Relaxed structures: I-4 Cu2ZnSnS4(001) on Pm-3m LaAlO3(100)

2 cells of Cu2ZnSnS4(001) on 4 of LaAlO3(100), with [1-10] along [010]; the film is strained by −1.1% and −1.1% in the plane and +1.5% along its normal. The learned potential PET-MAD placed the film on the substrate, for up to three pairs of terminations. DFT then relaxed up to 6 Å on each side of the interface, with the rest of the substrate held and the rest of the film rigid, and the same atoms of each slab alone.

The interface (20 Al, 20 Cu, 20 La, 60 O, 40 S, 10 Sn and 10 Zn atoms), relaxed in r2SCAN+rVV10:
180
Lattice="7.5497 0 0 0 7.5497 0 0 0 60.48" pbc="T T F"
O 5.934 1.886 6.849
O 5.935 5.662 6.849
La 7.214 0.001 7.06
La 7.213 3.775 7.059
O 1.81 0 8.54
O 1.813 3.774 8.542
O 0.097 1.887 8.695
Al 5.506 1.888 8.692
O 0.097 5.66 8.694
Al 5.505 5.664 8.692
O 5.719 0 8.833
O 5.716 3.775 8.832
Al 1.943 1.887 8.878
O 3.734 1.888 8.934
Al 1.943 5.662 8.878
O 3.733 5.665 8.932
La 3.81 0.002 10.623
O 5.708 1.887 10.645
La 3.811 3.779 10.622
O 5.706 5.66 10.645
La 7.515 0.005 10.658
O 1.842 1.884 10.679
La 7.513 3.778 10.657
O 1.843 5.661 10.679
O 1.887 0 12.543
O 5.662 0 12.543
O 0 1.887 12.543
Al 1.887 1.887 12.543
O 3.775 1.887 12.543
Al 5.662 1.887 12.543
O 1.887 3.775 12.543
O 5.662 3.775 12.543
O 0 5.662 12.543
Al 1.887 5.662 12.543
O 3.775 5.662 12.543
Al 5.662 5.662 12.543
La 0 0 14.431
La 3.775 0 14.431
O 1.887 1.887 14.431
O 5.662 1.887 14.431
La 0 3.775 14.431
La 3.775 3.775 14.431
O 1.887 5.662 14.431
O 5.662 5.662 14.431
O 1.887 0 16.318
O 5.662 0 16.318
O 0 1.887 16.318
Al 1.887 1.887 16.318
O 3.775 1.887 16.318
Al 5.662 1.887 16.318
O 1.887 3.775 16.318
O 5.662 3.775 16.318
O 0 5.662 16.318
Al 1.887 5.662 16.318
O 3.775 5.662 16.318
Al 5.662 5.662 16.318
La 0 0 18.206
La 3.775 0 18.206
O 1.887 1.887 18.206
O 5.662 1.887 18.206
La 0 3.775 18.206
La 3.775 3.775 18.206
O 1.887 5.662 18.206
O 5.662 5.662 18.206
O 1.878 0 20.102
O 5.673 0.002 20.076
O 0.002 1.892 20.132
Al 1.889 1.889 20.091
O 3.77 1.883 20.061
Al 5.659 1.886 20.084
O 1.886 3.773 20.101
O 5.664 3.775 20.103
O 0.002 5.658 20.118
Al 1.887 5.66 20.091
O 3.77 5.668 20.071
Al 5.661 5.665 20.088
La 0.031 0.013 22.016
La 3.743 0.014 21.965
O 1.965 1.881 21.991
O 5.574 1.865 21.962
La 0.027 3.769 22.023
La 3.747 3.76 21.985
O 1.945 5.66 21.987
O 5.596 5.692 21.973
O 7.505 1.885 23.695
Al 5.708 1.892 23.768
O 1.954 3.767 23.769
Al 5.685 5.676 23.77
O 7.517 5.665 23.778
O 1.971 7.548 23.78
Al 1.756 1.888 23.913
Al 1.823 5.665 23.865
O 3.88 1.919 24.05
O 5.595 3.789 23.985
O 5.576 0.003 24.06
O 3.837 5.67 24.054
La 3.567 0.051 25.664
O 2.016 1.865 25.735
La 3.547 3.798 25.7
O 1.894 5.577 25.737
Sn 7.53 5.209 26.346
Cu 0.92 1.321 27.168
S 4.416 2.157 27.908
S 4.41 5.956 27.927
S 0.623 3.302 28.082
S 0.471 7.008 28.122
Cu 2.6 2.776 29.131
Zn 6.164 2.828 29.15
Zn 2.554 6.487 29.164
Cu 6.077 6.643 29.294
S 2.59 0.891 30.567
S 6.152 0.915 30.633
S 2.367 4.586 30.603
S 6.331 4.689 30.625
Sn 0.62 0.863 31.973
Cu 4.349 0.873 32.002
Cu 0.579 4.644 32.008
Sn 4.346 4.643 31.986
S 4.389 2.662 33.42
S 0.56 2.843 33.419
S 0.615 6.437 33.42
S 4.335 6.618 33.419
Zn 2.474 2.752 34.742
Cu 6.251 2.754 34.741
Cu 2.476 6.529 34.741
Zn 6.249 6.526 34.742
S 2.385 0.836 36.062
S 6.338 0.892 36.06
S 6.16 4.611 36.062
S 2.563 4.667 36.06
Cu 0.587 0.866 37.473
Sn 4.362 0.865 37.474
Sn 0.588 4.64 37.474
Cu 4.362 4.641 37.473
S 0.615 2.662 38.885
S 4.335 2.843 38.884
S 4.389 6.437 38.885
S 0.56 6.618 38.884
Cu 2.476 2.754 40.205
Zn 6.249 2.752 40.206
Zn 2.474 6.526 40.206
Cu 6.251 6.529 40.205
S 6.16 0.836 41.526
S 2.563 0.892 41.524
S 2.385 4.611 41.526
S 6.338 4.667 41.524
Sn 0.588 0.865 42.938
Cu 4.362 0.866 42.937
Cu 0.587 4.641 42.937
Sn 4.362 4.64 42.938
S 4.389 2.662 44.349
S 0.56 2.843 44.348
S 0.615 6.437 44.349
S 4.335 6.618 44.348
Zn 2.474 2.752 45.67
Cu 6.251 2.754 45.67
Cu 2.476 6.529 45.67
Zn 6.249 6.526 45.67
S 2.385 0.836 46.99
S 6.338 0.892 46.988
S 6.16 4.611 46.99
S 2.563 4.667 46.988
Cu 0.586 0.874 48.402
Sn 0.589 4.646 48.444
Cu 4.36 4.695 48.408
Sn 4.363 0.854 48.456
S 0.536 2.658 49.791
S 4.271 2.88 49.768
S 0.622 6.638 49.802
S 4.431 6.433 49.852
Cu 2.42 2.781 51.162
Zn 6.105 2.791 51.237
Cu 6.36 6.489 51.221
Zn 2.485 6.498 51.314
S 6.254 0.838 52.419
S 2.64 0.925 52.427
S 2.7 4.584 52.516
S 6.05 4.685 52.512
Cu 0.594 4.474 52.712
Sn 0.661 1.757 53.659

The strained slab of I-4 Cu2ZnSnS4(001) alone (20 Cu, 40 S, 10 Sn and 10 Zn atoms), relaxed in r2SCAN+rVV10:
80
Lattice="7.5497 0 0 0 7.5497 0 0 0 40.32" pbc="T T F"
Sn 6.638 4.925 6.805
Cu 0.377 1.089 7.512
S 4.322 1.976 7.823
S 0.679 6.578 7.779
S 4.398 7.367 7.793
S 0.56 3.147 7.87
Cu 6.179 6.571 9.04
Cu 2.581 2.737 9.068
Zn 2.625 6.637 9.138
Zn 6.16 2.6 9.155
S 6.273 4.649 10.395
S 2.426 4.654 10.375
S 2.517 0.959 10.53
S 6.15 0.766 10.569
Cu 0.578 4.657 11.801
Sn 0.579 0.871 11.922
Cu 4.319 0.877 11.911
Sn 4.339 4.656 11.874
S 4.365 2.673 13.294
S 0.536 2.854 13.293
S 0.59 6.448 13.294
S 4.311 6.629 13.293
Zn 2.449 2.763 14.615
Cu 6.227 2.765 14.615
Cu 2.452 6.54 14.615
Zn 6.224 6.538 14.615
S 2.361 0.847 15.936
S 6.314 0.904 15.934
S 6.136 4.622 15.936
S 2.539 4.678 15.934
Cu 0.562 0.877 17.347
Sn 4.338 0.876 17.348
Sn 0.563 4.651 17.348
Cu 4.337 4.652 17.347
S 0.59 2.673 18.758
S 4.311 2.854 18.757
S 4.365 6.448 18.758
S 0.536 6.629 18.757
Cu 2.452 2.765 20.079
Zn 6.224 2.763 20.079
Zn 2.449 6.538 20.079
Cu 6.227 6.54 20.079
S 6.136 0.847 21.4
S 2.539 0.904 21.398
S 2.361 4.622 21.4
S 6.314 4.678 21.398
Sn 0.563 0.876 22.812
Cu 4.337 0.877 22.811
Cu 0.562 4.652 22.811
Sn 4.338 4.651 22.812
S 4.365 2.673 24.223
S 0.536 2.854 24.221
S 0.59 6.448 24.223
S 4.311 6.629 24.221
Zn 2.449 2.763 25.544
Cu 6.227 2.765 25.543
Cu 2.452 6.54 25.543
Zn 6.224 6.538 25.544
S 2.361 0.847 26.864
S 6.314 0.904 26.862
S 6.136 4.622 26.864
S 2.539 4.678 26.862
Cu 0.561 0.885 28.276
Sn 4.338 0.865 28.33
Sn 0.565 4.657 28.318
Cu 4.335 4.706 28.281
S 4.246 2.891 29.641
S 0.512 2.669 29.665
S 4.406 6.444 29.726
S 0.597 6.649 29.676
Cu 2.395 2.792 31.035
Zn 6.08 2.802 31.111
Cu 6.335 6.5 31.095
Zn 2.46 6.51 31.188
S 6.23 0.85 32.293
S 2.616 0.936 32.301
S 2.675 4.595 32.39
S 6.025 4.697 32.386
Cu 0.569 4.485 32.586
Sn 0.636 1.768 33.532

The interface (20 Al, 20 Cu, 20 La, 60 O, 40 S, 10 Sn and 10 Zn atoms), relaxed in r2SCAN+rVV10:
180
Lattice="7.5497 0 0 0 7.5497 0 0 0 60.48" pbc="T T F"
O 0.111 2.016 7.615
O 3.663 2.019 7.613
O 0.109 5.532 7.614
O 3.662 5.53 7.614
O 5.662 7.549 7.626
Al 5.663 1.917 7.668
O 5.663 3.774 7.715
Al 5.663 5.633 7.669
Al 1.887 1.713 7.774
Al 1.886 5.838 7.774
O 1.888 0 7.904
La 3.849 0.001 9.495
La 7.475 0.002 9.494
O 5.661 1.831 9.511
O 1.887 2.134 9.518
La 3.841 3.777 9.489
La 7.483 3.776 9.489
O 1.887 5.41 9.517
O 5.661 5.715 9.511
O 1.886 7.548 11.284
Al 1.888 1.913 11.401
O 3.782 1.868 11.399
Al 5.662 1.879 11.419
O 7.543 1.874 11.399
O 5.661 3.774 11.368
Al 1.888 5.634 11.401
O 3.781 5.678 11.398
Al 5.662 5.668 11.419
O 7.543 5.672 11.398
O 5.666 7.549 11.428
O 1.892 3.774 11.535
La 0 0 13.281
La 3.775 0 13.281
O 1.887 1.887 13.281
O 5.662 1.887 13.281
La 0 3.775 13.281
La 3.775 3.775 13.281
O 1.887 5.662 13.281
O 5.662 5.662 13.281
O 1.887 0 15.169
O 5.662 0 15.169
O 0 1.887 15.169
Al 1.887 1.887 15.169
O 3.775 1.887 15.169
Al 5.662 1.887 15.169
O 1.887 3.775 15.169
O 5.662 3.775 15.169
O 0 5.662 15.169
Al 1.887 5.662 15.169
O 3.775 5.662 15.169
Al 5.662 5.662 15.169
La 0 0 17.056
La 3.775 0 17.056
O 1.887 1.887 17.056
O 5.662 1.887 17.056
La 0 3.775 17.056
La 3.775 3.775 17.056
O 1.887 5.662 17.056
O 5.662 5.662 17.056
O 1.887 0 18.944
O 5.662 0 18.944
O 0 1.887 18.944
Al 1.887 1.887 18.944
O 3.775 1.887 18.944
Al 5.662 1.887 18.944
O 1.887 3.775 18.944
O 5.662 3.775 18.944
O 0 5.662 18.944
Al 1.887 5.662 18.944
O 3.775 5.662 18.944
Al 5.662 5.662 18.944
O 5.663 1.833 20.835
O 1.892 2.004 20.841
La 0.004 3.779 20.828
La 3.766 3.778 20.834
O 1.891 5.546 20.842
O 5.665 5.719 20.844
La 3.784 7.547 20.825
La 7.534 7.548 20.827
O 1.848 7.545 22.476
O 5.619 3.778 22.602
O 3.771 1.84 22.739
O 0.01 1.936 22.735
Al 1.888 1.857 22.728
Al 5.666 1.911 22.727
Al 1.89 5.699 22.741
O 5.709 0.003 22.794
O 0.019 5.621 22.765
Al 5.665 5.646 22.756
O 3.763 5.719 22.764
O 1.939 3.785 22.946
La 3.799 0.041 24.575
La 7.514 0.041 24.613
O 1.881 1.486 24.586
O 5.667 1.983 24.608
La 7.538 3.761 24.617
O 5.664 5.558 24.628
La 3.829 3.761 24.652
O 1.887 6.107 24.683
O 1.89 3.77 25.901
Cu 1.867 1.923 26.713
Zn 1.884 5.526 26.66
S 3.93 1.683 27.438
S 7.339 1.823 27.406
S 3.958 5.71 27.513
S 7.347 5.658 27.479
Sn 3.788 3.651 28.847
Cu 7.506 3.702 28.764
Cu 3.781 7.513 28.928
Sn 7.5 0.017 28.965
S 1.76 3.75 30.211
S 5.762 3.687 30.269
S 1.975 7.47 30.301
S 5.539 7.527 30.375
Zn 1.871 1.861 31.594
Cu 5.651 1.871 31.626
Cu 1.87 5.576 31.586
Zn 5.647 5.579 31.616
S 7.506 1.747 32.927
S 3.788 1.925 32.925
S 3.731 5.522 32.927
S 0.013 5.7 32.925
Cu 3.761 3.724 34.337
Sn 7.535 3.724 34.339
Sn 3.76 7.499 34.339
Cu 7.536 7.498 34.337
S 1.963 3.697 35.748
S 5.557 3.751 35.749
S 1.782 7.526 35.749
S 5.738 7.472 35.748
Cu 1.875 1.838 37.07
Zn 5.647 1.836 37.07
Zn 1.872 5.611 37.07
Cu 5.649 5.613 37.07
S 3.731 1.747 38.391
S 0.013 1.925 38.389
S 7.506 5.522 38.391
S 3.788 5.7 38.389
Sn 3.76 3.724 39.803
Cu 7.536 3.724 39.801
Cu 3.761 7.498 39.801
Sn 7.535 7.499 39.803
S 5.738 3.697 41.212
S 1.782 3.751 41.213
S 1.963 7.472 41.212
S 5.557 7.526 41.213
Zn 1.872 1.836 42.534
Cu 5.649 1.838 42.534
Cu 1.875 5.613 42.534
Zn 5.647 5.611 42.534
S 7.506 1.747 43.855
S 3.788 1.925 43.853
S 3.731 5.522 43.855
S 0.013 5.7 43.853
Cu 3.761 3.724 45.266
Sn 7.535 3.724 45.267
Sn 3.76 7.499 45.267
Cu 7.536 7.498 45.266
S 1.963 3.697 46.676
S 5.557 3.751 46.677
S 1.782 7.526 46.677
S 5.738 7.472 46.676
Cu 1.875 1.838 47.977
Zn 5.651 1.836 48.014
Zn 1.872 5.612 47.986
Cu 5.652 5.612 48.007
S 3.719 1.732 49.312
S 0.032 1.95 49.315
S 7.516 5.556 49.318
S 3.781 5.679 49.309
Sn 3.477 3.706 50.724
Cu 0.298 3.759 50.715
Sn 0.276 7.53 50.729
Cu 3.454 7.472 50.711
S 5.504 0.009 51.94
S 5.798 3.681 51.936
S 1.826 3.701 52.333
S 1.93 7.502 52.334
Zn 5.633 5.618 52.783
Cu 5.589 1.85 52.902

The strained slab of I-4 Cu2ZnSnS4(001) alone (20 Cu, 40 S, 10 Sn and 10 Zn atoms), relaxed in r2SCAN+rVV10:
80
Lattice="7.5497 0 0 0 7.5497 0 0 0 40.32" pbc="T T F"
S 3.97 1.705 7.421
Cu 1.864 1.854 7.368
S 7.307 1.987 7.42
Zn 1.863 5.605 7.492
S 4 5.592 7.505
S 7.277 5.649 7.505
Sn 7.325 0.113 8.929
Sn 3.967 3.578 8.93
Cu 0.139 3.762 8.854
Cu 3.603 7.477 8.853
S 1.918 3.772 10.3
S 1.824 7.47 10.299
S 5.897 3.703 10.38
S 5.394 7.536 10.378
Zn 1.87 1.845 11.639
Cu 1.872 5.621 11.647
Cu 5.646 1.845 11.671
Zn 5.646 5.62 11.665
S 7.505 1.756 12.979
S 3.787 1.934 12.977
S 3.731 5.531 12.979
S 0.012 5.709 12.977
Cu 3.76 3.732 14.389
Sn 7.534 3.733 14.391
Sn 3.759 7.508 14.391
Cu 7.535 7.507 14.389
S 1.962 3.706 15.8
S 5.556 3.76 15.801
S 1.782 7.535 15.801
S 5.737 7.481 15.8
Cu 1.874 1.847 17.122
Zn 5.646 1.845 17.122
Zn 1.871 5.62 17.122
Cu 5.649 5.622 17.122
S 3.731 1.756 18.443
S 0.012 1.934 18.441
S 7.505 5.531 18.443
S 3.787 5.709 18.441
Sn 3.759 3.733 19.855
Cu 7.535 3.732 19.854
Cu 3.76 7.507 19.854
Sn 7.534 7.508 19.855
S 5.737 3.706 21.264
S 1.782 3.76 21.265
S 1.962 7.481 21.264
S 5.556 7.535 21.265
Zn 1.871 1.845 22.586
Cu 5.649 1.847 22.586
Cu 1.874 5.622 22.586
Zn 5.646 5.62 22.586
S 7.505 1.756 23.907
S 3.787 1.934 23.905
S 3.731 5.531 23.907
S 0.012 5.709 23.905
Cu 3.76 3.732 25.318
Sn 7.534 3.733 25.319
Sn 3.759 7.508 25.319
Cu 7.535 7.507 25.318
S 1.962 3.706 26.728
S 5.556 3.76 26.729
S 1.782 7.535 26.729
S 5.737 7.481 26.728
Cu 1.874 1.847 28.029
Zn 1.871 5.621 28.038
Zn 5.65 1.845 28.066
Cu 5.651 5.621 28.059
S 3.718 1.741 29.364
S 0.031 1.959 29.367
S 7.515 5.565 29.37
S 3.781 5.688 29.361
Sn 3.476 3.715 30.776
Cu 0.297 3.768 30.767
Sn 0.276 7.539 30.781
Cu 3.453 7.481 30.763
S 5.503 0.018 31.992
S 5.797 3.69 31.988
S 1.826 3.709 32.385
S 1.929 7.511 32.386
Zn 5.632 5.627 32.836
Cu 5.588 1.859 32.954

The interface (20 Al, 20 Cu, 20 La, 60 O, 40 S, 10 Sn and 10 Zn atoms), relaxed in r2SCAN+rVV10:
180
Lattice="7.5497 0 0 0 7.5497 0 0 0 60.48" pbc="T T F"
O 5.663 3.775 6.971
O 1.887 1.883 8.276
La 3.934 3.773 8.264
La 7.397 3.777 8.262
O 1.878 5.673 8.277
O 5.656 1.515 8.425
O 5.662 6.032 8.426
La 3.807 -0.001 8.544
La 7.521 7.549 8.544
O 5.663 3.773 10.056
O 1.889 0 10.242
Al 1.887 1.929 10.207
Al 1.886 5.62 10.208
O 0 1.873 10.257
O 3.774 1.874 10.26
Al 5.662 1.863 10.286
O 1.887 3.775 10.342
O 0 5.674 10.262
O 3.774 5.673 10.258
Al 5.662 5.685 10.286
O 5.662 7.548 10.548
La 0.015 3.777 12.149
La 3.756 3.777 12.148
La 0.033 0.003 12.18
La 3.739 0.002 12.179
O 1.886 1.855 12.156
O 5.664 2.01 12.158
O 5.661 5.537 12.157
O 1.888 5.694 12.156
O 1.887 0 14.045
O 5.662 0 14.045
O 0 1.887 14.045
Al 1.887 1.887 14.045
O 3.775 1.887 14.045
Al 5.662 1.887 14.045
O 1.887 3.775 14.045
O 5.662 3.775 14.045
O 0 5.662 14.045
Al 1.887 5.662 14.045
O 3.775 5.662 14.045
Al 5.662 5.662 14.045
La 0 0 15.932
La 3.775 0 15.932
O 1.887 1.887 15.932
O 5.662 1.887 15.932
La 0 3.775 15.932
La 3.775 3.775 15.932
O 1.887 5.662 15.932
O 5.662 5.662 15.932
O 1.887 0 17.819
O 5.662 0 17.819
O 0 1.887 17.819
Al 1.887 1.887 17.819
O 3.775 1.887 17.819
Al 5.662 1.887 17.819
O 1.887 3.775 17.819
O 5.662 3.775 17.819
O 0 5.662 17.819
Al 1.887 5.662 17.819
O 3.775 5.662 17.819
Al 5.662 5.662 17.819
La 0 0 19.707
La 3.775 0 19.707
O 1.887 1.887 19.707
O 5.662 1.887 19.707
La 0 3.775 19.707
La 3.775 3.775 19.707
O 1.887 5.662 19.707
O 5.662 5.662 19.707
O 5.623 3.775 21.495
O 1.83 0 21.556
O 3.773 1.826 21.568
O 0.003 1.92 21.631
Al 1.888 1.877 21.588
Al 5.659 1.911 21.616
O 1.911 3.774 21.617
O 0.001 5.629 21.619
Al 5.661 5.638 21.613
Al 1.885 5.672 21.586
O 3.773 5.722 21.576
O 5.712 7.549 21.705
O 1.976 1.821 23.505
O 5.6 2.1 23.533
La 0.027 3.778 23.483
La 3.731 3.775 23.453
O 5.62 5.449 23.534
O 1.953 5.726 23.494
La 0.025 7.547 23.502
La 3.716 7.547 23.453
O 5.491 0.005 25.087
O 7.489 1.9 25.216
O 1.846 3.773 25.215
O 7.491 5.652 25.244
O 2.042 7.549 25.346
Al 5.723 1.69 25.429
Al 1.747 1.925 25.389
Al 1.771 5.624 25.376
Al 5.709 5.868 25.415
O 4.021 2.384 25.539
O 3.971 5.227 25.499
Sn 3.86 3.789 27.061
Cu 2.362 7.463 27.471
S 5.71 1.832 27.811
S 1.921 1.992 27.844
S 5.696 5.532 27.813
S 1.959 5.402 27.899
Zn 7.532 2.003 29.125
Cu 3.859 2.102 29.114
Cu 7.524 5.557 29.123
Zn 3.897 6.038 29.203
S 0.003 7.522 30.392
S 3.765 3.978 30.507
S 3.977 0.29 30.584
S 0.181 3.803 30.571
Sn 1.921 0.095 31.895
Cu 5.842 0.092 31.903
Cu 2.002 3.869 31.932
Sn 5.73 3.867 31.918
S 5.774 1.892 33.323
S 1.946 2.073 33.322
S 2 5.667 33.323
S 5.72 5.848 33.322
Cu 0.087 1.984 34.644
Zn 3.859 1.982 34.644
Zn 0.084 5.757 34.644
Cu 3.861 5.759 34.644
S 0.174 0.123 35.962
S 3.771 0.066 35.965
S 7.545 3.841 35.965
S 3.949 3.897 35.962
Cu 1.972 0.096 37.375
Sn 5.747 0.095 37.376
Sn 1.973 3.87 37.376
Cu 5.747 3.871 37.375
S 2 1.892 38.787
S 5.72 2.073 38.786
S 5.774 5.667 38.787
S 1.946 5.848 38.786
Zn 0.084 1.982 40.108
Cu 3.861 1.984 40.108
Cu 0.087 5.759 40.108
Zn 3.859 5.757 40.108
S 3.949 0.123 41.427
S 7.545 0.066 41.429
S 3.771 3.841 41.429
S 0.174 3.897 41.427
Sn 1.973 0.095 42.841
Cu 5.747 0.096 42.839
Cu 1.972 3.871 42.839
Sn 5.747 3.87 42.841
S 1.946 2.073 44.25
S 5.72 5.848 44.25
S 5.774 1.892 44.251
S 2 5.667 44.251
Cu 0.087 1.984 45.572
Zn 3.859 1.982 45.572
Zn 0.084 5.757 45.572
Cu 3.861 5.759 45.572
S 0.174 0.123 46.891
S 3.771 0.066 46.893
S 7.545 3.841 46.893
S 3.949 3.897 46.891
Cu 1.971 0.104 48.304
Sn 1.974 3.876 48.346
Cu 5.745 3.925 48.31
Sn 5.748 0.084 48.358
S 1.922 1.888 49.694
S 5.655 2.11 49.67
S 2.007 5.868 49.705
S 5.816 5.663 49.754
Cu 3.804 2.011 51.064
Zn 7.49 2.021 51.139
Cu 0.196 5.719 51.123
Zn 3.87 5.729 51.216
S 0.09 0.069 52.321
S 4.026 0.155 52.33
S 4.085 3.814 52.418
S 7.435 3.916 52.414
Cu 1.979 3.704 52.614
Sn 2.046 0.987 53.561
